Relaxed surfaces of La11Cr4ThN20 (P4)

Miller indices refer to the conventional cell with roughly a = 6.8 Å, c = 11.3 Å. A slab's termination, or an adsorbate's site, needn't be the most stable one. Unless it was free, the lattice is the bulk crystal's, which may come from another functional.

A (100) slab with Cr2La6N10 beyond the crystal's formula (Cr6La17N30Th), relaxed in r2SCAN:
54
Lattice="6.8625 0 0 0 11.3146 0 0 0 24.8997" pbc="T T F"
La 1.941 3.223 7.749
La 4.885 8.908 7.744
N 4.937 0.101 8.016
N 1.872 5.736 8.013
N 4.367 4.526 8.191
N 2.414 10.239 8.185
Cr 3.311 5.61 8.937
N 6.594 8.952 9.041
Cr 3.505 11.272 8.957
N 0.237 3.301 9.055
La 0.215 0.031 9.209
La 6.595 5.691 9.202
N 2.666 1.455 9.435
N 4.173 7.099 9.351
La 2.129 8.547 10.024
La 4.688 2.893 10.064
N 3.979 10.262 10.313
N 2.847 4.663 10.359
N 6.059 1.162 11.345
La 1.323 2.919 11.289
N 0.739 6.848 11.307
La 5.498 8.6 11.299
N 5.712 4.779 11.604
N 1.081 10.388 11.56
Cr 0 0.11 12.45
La 3.431 0.14 12.45
N 3.431 2.563 12.45
Th 3.431 5.672 12.45
Cr 0 5.8 12.45
N 3.431 7.966 12.45
N 1.15 4.779 13.295
N 5.781 10.388 13.34
N 0.803 1.162 13.555
La 5.54 2.919 13.611
N 6.124 6.848 13.593
La 1.365 8.6 13.6
N 4.016 4.663 14.541
N 2.883 10.262 14.587
La 2.175 2.893 14.835
La 4.734 8.547 14.876
N 4.197 1.455 15.464
N 2.69 7.099 15.549
La 6.648 0.031 15.691
La 0.268 5.691 15.698
N 6.625 3.301 15.845
N 0.268 8.952 15.859
Cr 3.357 11.272 15.943
Cr 3.552 5.61 15.963
N 2.495 4.526 16.709
N 4.448 10.239 16.715
N 1.925 0.101 16.884
N 4.991 5.736 16.887
La 4.921 3.223 17.15
La 1.978 8.908 17.156

A (100) slab with Cr4La12N18 beyond the crystal's formula (Cr20La56N98Th4), relaxed in r2SCAN:
178
Lattice="11.3146 0 0 0 13.725 0 0 0 31.7621" pbc="T T F"
La 3.276 4.929 7.661
La 8.973 8.79 7.69
La 3.227 11.758 7.694
N 0.048 1.889 7.786
La 8.87 1.869 7.751
N 0.159 8.771 8.015
N 5.709 11.862 7.995
N 5.791 5.002 8.075
N 4.475 2.569 8.21
N 4.471 9.423 8.221
N 10.247 11.266 8.193
Cr 0.103 3.191 8.851
N 9.067 7.003 8.945
Cr 5.628 10.425 8.933
N 8.975 0.195 9.048
Cr 5.612 3.549 8.977
N 3.311 6.625 9.036
Cr 11.296 10.193 8.966
N 3.272 13.475 9.013
La 5.644 0.248 9.202
N 1.507 4.188 9.2
La 5.662 7.158 9.192
N 7.143 9.509 9.188
La 0.077 13.45 9.167
N 7.084 2.626 9.304
La 0.107 6.725 9.303
N 1.47 11.065 9.419
N 10.141 3.032 9.96
La 8.538 11.565 10.044
La 2.891 2.195 10.102
La 8.424 4.766 10.079
La 2.919 9.072 10.134
N 10.312 9.682 10.32
N 4.752 3.999 10.447
N 4.799 10.895 10.413
La 8.559 1.367 11.222
La 2.933 5.525 11.241
La 8.572 8.245 11.249
N 1.096 0.792 11.307
N 6.849 6.205 11.321
La 2.925 12.406 11.256
N 6.85 13.05 11.324
N 1.172 7.675 11.412
N 10.416 5.759 11.531
N 10.391 12.591 11.511
N 4.735 1.155 11.564
N 4.771 8.059 11.576
N 7.993 3.506 12.33
Cr 5.748 0.05 12.439
N 2.485 3.418 12.406
Cr 5.741 6.913 12.447
N 7.968 10.321 12.375
Cr 0.049 13.707 12.412
La 0.1 3.431 12.527
Cr 0.063 6.852 12.475
La 0.143 10.284 12.526
N 2.605 10.291 12.45
Th 5.705 3.441 12.59
Th 5.679 10.324 12.6
N 10.246 1.071 13.205
N 4.653 5.754 13.194
N 4.676 12.633 13.226
N 10.252 7.923 13.262
N 6.765 0.9 13.541
N 1.105 12.893 13.519
La 2.841 1.202 13.618
La 8.532 5.67 13.609
N 1.085 6.017 13.582
N 6.752 7.72 13.578
La 2.857 8.058 13.631
La 8.535 12.52 13.596
La 8.528 2.194 14.729
La 2.838 4.662 14.721
La 8.517 9.067 14.735
La 2.839 11.525 14.724
N 4.6 2.599 14.772
N 10.245 4.271 14.807
N 4.615 9.46 14.803
N 10.256 11.147 14.806
N 1.078 2.363 15.005
N 6.743 4.452 14.955
N 1.092 9.241 15.015
N 6.738 11.339 14.989
N 3.185 0 15.881
La 5.631 0 15.881
N 8.804 0 15.881
La 11.281 0 15.881
Cr 0.018 3.427 15.88
Cr 5.685 3.424 15.868
N 3.196 6.862 15.881
La 5.641 6.862 15.881
N 8.781 6.862 15.881
La 11.27 6.862 15.881
Cr 0.018 10.298 15.882
Cr 5.685 10.3 15.895
N 1.092 4.484 16.747
N 6.738 2.386 16.773
N 6.743 9.273 16.807
N 1.078 11.362 16.757
La 2.839 2.199 17.038
N 10.256 2.578 16.956
N 4.615 4.265 16.959
La 8.517 4.658 17.027
La 2.838 9.063 17.041
N 10.245 9.454 16.955
N 4.6 11.126 16.99
La 8.528 11.531 17.033
La 2.857 5.666 18.131
La 2.841 12.523 18.144
N 1.105 0.832 18.243
La 8.535 1.205 18.167
N 6.752 6.005 18.184
N 1.085 7.708 18.181
La 8.532 8.055 18.153
N 6.765 12.825 18.221
N 4.676 1.092 18.537
N 10.252 5.802 18.5
N 4.653 7.971 18.568
N 10.246 12.654 18.557
La 0.143 3.441 19.236
Th 5.679 3.401 19.163
La 0.1 10.294 19.235
Th 5.705 10.284 19.172
Cr 0.049 0.018 19.35
N 2.605 3.434 19.312
Cr 5.741 6.812 19.315
Cr 0.063 6.873 19.287
Cr 5.748 13.675 19.324
N 7.968 3.404 19.387
N 7.993 10.219 19.432
N 2.485 10.307 19.356
N 4.771 5.665 20.186
N 10.416 7.966 20.231
N 4.735 12.57 20.199
N 10.391 1.134 20.251
N 1.172 6.05 20.35
N 6.85 0.675 20.438
N 6.849 7.52 20.442
La 2.925 1.319 20.506
La 8.572 5.48 20.513
La 2.933 8.2 20.521
La 8.559 12.358 20.54
N 1.096 12.933 20.456
N 4.799 2.83 21.349
N 4.752 9.726 21.316
N 10.312 4.043 21.442
La 2.919 4.653 21.629
La 8.538 2.16 21.718
La 8.424 8.959 21.683
La 2.891 11.53 21.661
N 10.141 10.693 21.802
N 1.47 2.66 22.343
La 0.107 7 22.46
N 7.084 11.099 22.458
La 0.077 0.274 22.595
N 7.143 4.216 22.574
La 5.662 6.567 22.57
N 1.507 9.537 22.562
La 5.644 13.477 22.561
N 3.272 0.25 22.749
N 3.311 7.1 22.726
N 8.975 13.53 22.714
Cr 5.628 3.3 22.83
Cr 11.296 3.532 22.796
N 9.067 6.722 22.817
Cr 5.612 10.176 22.785
Cr 0.103 10.534 22.911
N 4.471 4.302 23.541
N 10.247 2.459 23.57
N 4.475 11.156 23.552
N 0.159 4.954 23.747
N 5.791 8.723 23.687
N 5.709 1.863 23.767
N 0.048 11.836 23.977
La 8.87 11.856 24.011
La 3.227 1.967 24.068
La 8.973 4.935 24.072
La 3.276 8.796 24.102

A (100) slab with Cr4La14N20 beyond the crystal's formula (Cr12La36N60Th2), relaxed in r2SCAN:
110
Lattice="11.3146 0 0 0 13.725 0 0 0 26.9405" pbc="T T F"
La 2.623 8.254 7.92
La 3.205 4.708 8.595
La 8.904 1.989 8.743
La 8.914 8.843 8.815
La 3.203 11.896 8.795
N 5.738 4.989 9.035
N 5.734 11.876 9.049
N 0.089 1.922 9.055
N 0.652 8.82 9.063
N 4.335 9.414 9.118
N 10.404 11.323 9.121
N 4.526 2.517 9.241
N 10.196 4.399 9.25
N 3.155 6.728 9.675
Cr 5.557 10.416 9.913
N 8.908 0.255 10.04
Cr 11.265 3.342 10.008
Cr 5.622 3.578 9.984
N 9.015 7.122 10.048
Cr 0.05 10.254 9.983
N 3.299 13.546 10.138
La 5.727 0.302 10.247
La 0.1 6.598 10.222
La 5.61 7.098 10.203
La 0.011 13.521 10.245
N 7.033 9.478 10.262
N 7.113 2.709 10.393
N 1.455 4.217 10.415
N 1.385 11.161 10.691
La 8.519 11.612 10.992
La 2.89 2.196 11.114
La 8.564 4.727 11.077
La 2.85 9.114 11.246
N 10.249 9.676 11.194
N 10.296 2.871 11.395
N 4.692 4.077 11.403
N 4.677 10.889 11.362
La 8.606 1.35 12.34
La 2.903 5.538 12.259
N 6.835 6.12 12.328
N 1.185 7.633 12.35
La 8.595 8.2 12.295
La 2.933 12.449 12.33
N 6.888 12.984 12.327
N 1.152 0.829 12.397
N 4.809 1.164 12.626
N 10.398 5.753 12.608
N 4.724 7.97 12.587
N 10.332 12.669 12.557
N 2.574 3.469 13.43
La 0.116 10.328 13.395
N 7.979 10.284 13.392
Cr 0.091 0 13.47
Cr 5.819 0 13.47
La 0.116 3.397 13.546
Th 5.691 3.435 13.482
N 7.979 3.441 13.548
Cr 0.101 6.862 13.47
Cr 5.783 6.862 13.47
N 2.574 10.256 13.511
Th 5.691 10.289 13.458
N 10.398 7.972 14.332
N 4.809 12.561 14.315
N 10.332 1.056 14.383
N 4.724 5.755 14.354
N 1.152 12.896 14.543
N 6.888 0.741 14.613
La 2.933 1.276 14.61
La 8.595 5.525 14.646
N 1.185 6.092 14.591
N 6.835 7.605 14.612
La 8.606 12.375 14.6
La 2.903 8.187 14.681
N 4.692 9.648 15.537
N 10.296 10.854 15.546
N 4.677 2.836 15.578
N 10.249 4.049 15.746
La 2.85 4.611 15.695
La 2.89 11.529 15.826
La 8.519 2.113 15.948
La 8.564 8.998 15.863
N 1.385 2.564 16.25
N 1.455 9.508 16.525
N 7.113 11.016 16.547
La 0.011 0.204 16.696
N 7.033 4.247 16.678
La 5.61 6.627 16.738
La 0.1 7.127 16.719
La 5.727 13.423 16.694
N 3.299 0.179 16.803
N 9.015 6.603 16.892
Cr 11.265 10.383 16.932
N 8.908 13.47 16.901
Cr 5.557 3.309 17.027
Cr 0.05 3.471 16.958
Cr 5.622 10.147 16.957
N 3.155 6.997 17.265
N 10.196 9.326 17.691
N 4.526 11.208 17.699
N 10.404 2.402 17.82
N 4.335 4.311 17.822
N 5.734 1.849 17.891
N 0.652 4.905 17.878
N 5.738 8.736 17.905
N 0.089 11.803 17.886
La 3.203 1.829 18.145
La 8.914 4.882 18.126
La 8.904 11.736 18.197
La 3.205 9.017 18.345
La 2.623 5.471 19.02

A (100) slab with Cr2La6N10 beyond the crystal's formula (Cr6La17N30Th), relaxed in r2SCAN:
54
Lattice="6.8625 0 0 0 11.3146 0 0 0 26.9405" pbc="T T F"
La 5.65 2.878 8.173
La 1.211 8.524 8.166
N 4.568 4.755 9.209
N 2.274 10.415 9.182
N 4.736 0.963 9.268
N 2.139 6.626 9.292
N 6.826 3.096 9.922
N 0.041 8.715 9.921
Cr 3.459 0.034 10.068
Cr 3.401 5.694 10.102
La 6.789 5.639 10.3
La 0.065 11.291 10.293
N 2.565 1.118 11.056
N 4.298 6.76 11.104
La 4.489 2.853 11.22
La 2.371 8.522 11.213
N 4.237 10.281 11.18
N 2.632 4.656 11.252
La 1.225 2.868 12.21
La 5.644 8.545 12.203
N 5.974 1.103 12.443
N 0.896 6.761 12.445
N 1.001 10.299 12.54
N 5.825 4.668 12.561
Cr 0 0.047 13.47
La 3.431 0.127 13.47
N 3.431 2.747 13.47
Cr 0 5.714 13.47
Th 3.431 5.765 13.47
N 3.431 8.179 13.47
N 1.037 4.668 14.379
N 5.861 10.299 14.4
N 0.888 1.103 14.498
N 5.966 6.761 14.495
La 5.638 2.868 14.73
La 1.218 8.545 14.737
La 2.374 2.853 15.721
N 4.231 4.656 15.688
La 4.491 8.522 15.727
N 2.564 6.76 15.836
N 2.626 10.281 15.761
N 4.298 1.118 15.884
La 0.074 5.639 16.64
La 6.797 11.291 16.648
Cr 3.461 5.694 16.839
Cr 3.403 0.034 16.873
N 0.036 3.096 17.019
N 6.822 8.715 17.02
N 4.723 6.626 17.648
N 2.127 0.963 17.672
N 2.295 4.755 17.732
N 4.589 10.415 17.759
La 1.212 2.878 18.767
La 5.652 8.524 18.775

A (100) slab with Cr2La5N10Th beyond the crystal's formula (Cr6La16N30Th2), relaxed in r2SCAN:
54
Lattice="6.8625 0 0 0 11.3146 0 0 0 26.9695" pbc="T T F"
La 4.65 2.888 8.167
La 2.226 8.47 8.188
N 5.699 0.989 9.194
N 1.196 6.582 9.2
N 5.487 4.813 9.313
N 1.321 10.378 9.297
N 3.458 2.742 9.928
N 3.435 8.069 9.928
Cr 0.029 0.034 10.069
Cr 6.825 5.7 10.09
La 3.462 0.181 10.309
Th 3.349 5.744 10.335
N 0.878 4.622 11.069
N 5.992 10.286 11.071
N 0.835 1.095 11.154
La 5.815 2.868 11.227
N 6.047 6.763 11.188
La 1.054 8.543 11.248
La 4.666 8.539 12.23
La 2.187 2.851 12.263
N 4.295 4.638 12.417
N 2.548 10.281 12.45
N 4.416 1.099 12.543
N 2.464 6.734 12.501
La 0 0.001 13.485
Cr 3.431 0.029 13.485
N 0 3.006 13.485
La 0 5.663 13.485
Cr 3.431 5.685 13.485
N 0 8.646 13.485
N 2.446 1.099 14.427
N 4.398 6.734 14.468
N 4.314 10.281 14.52
N 2.567 4.638 14.553
La 4.675 2.851 14.706
La 2.197 8.539 14.74
La 1.048 2.868 15.743
La 5.808 8.543 15.721
N 6.027 1.095 15.816
N 0.816 6.763 15.782
N 5.984 4.622 15.9
N 0.871 10.286 15.899
Th 3.514 5.744 16.635
La 3.4 0.181 16.661
Cr 6.834 0.034 16.901
Cr 0.038 5.7 16.879
N 3.404 2.742 17.042
N 3.427 8.069 17.042
N 1.376 4.813 17.657
N 5.541 10.378 17.673
N 1.163 0.989 17.775
N 5.667 6.582 17.769
La 2.212 2.888 18.803
La 4.636 8.47 18.781

A (100) slab with Cr4La14N22 beyond the crystal's formula (Cr12La36N62Th2), relaxed in r2SCAN:
112
Lattice="11.3146 0 0 0 13.725 0 0 0 27.2035" pbc="T T F"
N 7.199 7.53 7.856
La 8.031 5.606 7.98
La 8.697 8.959 8.743
La 8.86 1.867 8.929
La 3.285 4.949 8.892
La 3.172 11.736 8.915
N 6.016 4.881 9.091
N 0.211 8.807 9.134
N 0.044 1.89 9.153
N 10.041 4.351 9.25
N 5.725 11.867 9.2
N 4.657 2.382 9.297
N 4.469 9.445 9.421
N 10.313 11.352 9.363
Cr 11.211 3.349 10.036
La 5.813 7.263 10.049
Cr 5.67 3.465 10.082
N 8.896 6.947 10.054
Cr 11.293 10.182 10.103
N 3.384 6.626 10.158
Cr 5.585 10.464 10.162
N 3.207 13.47 10.2
N 8.948 0.223 10.251
La 11.259 6.72 10.329
La 5.645 0.221 10.389
N 1.414 4.225 10.385
La 0.074 13.461 10.371
N 7.055 9.56 10.546
N 7.073 2.61 10.688
N 1.456 11.011 10.692
La 2.845 2.173 11.142
La 8.569 11.57 11.193
La 2.927 9.014 11.278
N 4.629 3.997 11.389
La 8.547 4.676 11.352
N 10.261 9.645 11.426
N 10.32 2.881 11.468
N 4.684 10.93 11.602
La 2.94 5.554 12.374
N 6.811 6.175 12.418
La 8.557 8.193 12.366
N 1.177 0.79 12.494
La 8.621 1.329 12.473
N 1.158 7.662 12.492
La 2.911 12.394 12.481
N 6.864 12.954 12.499
N 4.758 1.118 12.724
N 10.385 5.781 12.723
N 10.4 12.634 12.715
N 4.751 8.092 12.887
N 2.551 3.432 13.487
Th 5.677 3.41 13.521
Cr 0.126 0 13.602
Cr 5.797 0 13.602
La 0.141 3.454 13.65
N 7.997 3.471 13.627
Cr 0.112 6.862 13.602
Cr 5.775 6.862 13.602
La 0.141 10.271 13.554
N 7.997 10.254 13.577
N 2.551 10.293 13.716
Th 5.677 10.315 13.683
N 4.751 5.633 14.317
N 10.4 1.091 14.488
N 10.385 7.944 14.48
N 4.758 12.607 14.48
N 6.864 0.771 14.704
La 2.911 1.331 14.722
N 1.158 6.063 14.712
La 8.621 12.396 14.731
N 1.177 12.935 14.709
La 8.557 5.532 14.838
N 6.811 7.55 14.786
La 2.94 8.171 14.829
N 4.684 2.795 15.601
N 10.32 10.844 15.735
N 10.261 4.08 15.778
N 4.629 9.728 15.814
La 2.927 4.711 15.925
La 8.547 9.049 15.852
La 8.569 2.155 16.01
La 2.845 11.552 16.062
N 1.456 2.714 16.511
N 7.073 11.115 16.515
N 7.055 4.165 16.658
La 0.074 0.264 16.833
N 1.414 9.5 16.819
La 5.645 13.504 16.814
La 11.259 7.005 16.875
N 3.207 0.255 17.004
Cr 5.585 3.261 17.042
N 3.384 7.099 17.045
N 8.948 13.502 16.953
Cr 11.293 3.543 17.1
N 8.896 6.778 17.15
Cr 5.67 10.26 17.121
La 5.813 6.462 17.155
Cr 11.211 10.376 17.168
N 10.313 2.373 17.84
N 4.469 4.28 17.782
N 4.657 11.343 17.907
N 5.725 1.858 18.003
N 10.041 9.374 17.954
N 0.211 4.918 18.069
N 6.016 8.844 18.112
N 0.044 11.835 18.05
La 3.172 1.989 18.289
La 3.285 8.776 18.312
La 8.86 11.858 18.275
La 8.697 4.766 18.461
La 8.031 8.119 19.223
N 7.199 6.195 19.348

A (100) slab with Cr2La6N8 beyond the crystal's formula (Cr10La28N48Th2), relaxed in r2SCAN:
88
Lattice="6.8625 0 0 0 11.3146 0 0 0 31.7621" pbc="T T F"
La 1.961 3.266 7.648
La 5.068 8.919 7.744
N 5 0.086 7.787
N 1.866 5.786 8.057
N 4.271 4.451 8.214
Cr 3.702 0.112 8.857
N 0.245 3.271 9.018
Cr 3.318 5.624 8.962
N 6.812 9.096 8.984
N 2.671 1.495 9.205
La 6.596 5.62 9.205
N 4.282 7.097 9.238
La 0.209 0.166 9.273
N 3.901 10.143 9.957
La 4.642 2.907 10.136
La 2.13 8.424 10.084
N 2.851 4.801 10.448
La 5.497 8.557 11.233
La 1.323 2.949 11.256
N 0.633 6.867 11.314
N 6.055 1.125 11.357
N 1.14 10.417 11.519
N 5.7 4.725 11.58
N 3.381 7.984 12.322
Cr 0.02 0.048 12.447
N 3.427 2.509 12.41
Cr 6.811 5.74 12.446
La 3.436 0.11 12.537
Th 3.428 5.694 12.616
N 1.109 4.667 13.214
N 5.801 10.228 13.221
N 0.832 1.097 13.556
La 5.664 2.837 13.626
N 5.966 6.759 13.552
La 1.194 8.53 13.604
La 2.198 2.833 14.726
La 4.664 8.519 14.737
N 4.267 4.596 14.792
N 2.584 10.243 14.805
N 4.488 1.077 15.002
N 2.409 6.74 14.96
Cr 3.431 0.011 15.881
N 0 3.187 15.881
La 0 5.629 15.881
Cr 3.431 5.68 15.881
N 0 8.788 15.881
La 0 11.27 15.881
N 2.375 1.077 16.76
N 4.454 6.74 16.802
La 4.664 2.833 17.036
N 2.595 4.596 16.971
La 2.199 8.519 17.025
N 4.278 10.243 16.957
La 1.198 2.837 18.136
N 6.031 1.097 18.206
N 0.897 6.759 18.21
La 5.669 8.53 18.158
N 5.753 4.667 18.549
N 1.062 10.228 18.542
Th 3.434 5.694 19.146
La 3.426 0.11 19.225
Cr 6.843 0.048 19.316
Cr 0.051 5.74 19.316
N 3.435 2.509 19.353
N 3.481 7.984 19.44
N 1.163 4.725 20.183
N 5.722 10.417 20.243
N 0.807 1.125 20.405
N 6.229 6.867 20.448
La 5.54 2.949 20.506
La 1.365 8.557 20.529
N 4.012 4.801 21.314
La 2.221 2.907 21.626
La 4.733 8.424 21.679
N 2.961 10.143 21.805
La 6.653 0.166 22.489
N 2.58 7.097 22.525
N 4.191 1.495 22.557
La 0.267 5.62 22.557
N 6.617 3.271 22.744
Cr 3.545 5.624 22.8
N 0.051 9.096 22.778
Cr 3.161 0.112 22.905
N 2.591 4.451 23.548
N 4.996 5.786 23.705
N 1.863 0.086 23.976
La 1.795 8.919 24.018
La 4.901 3.266 24.115
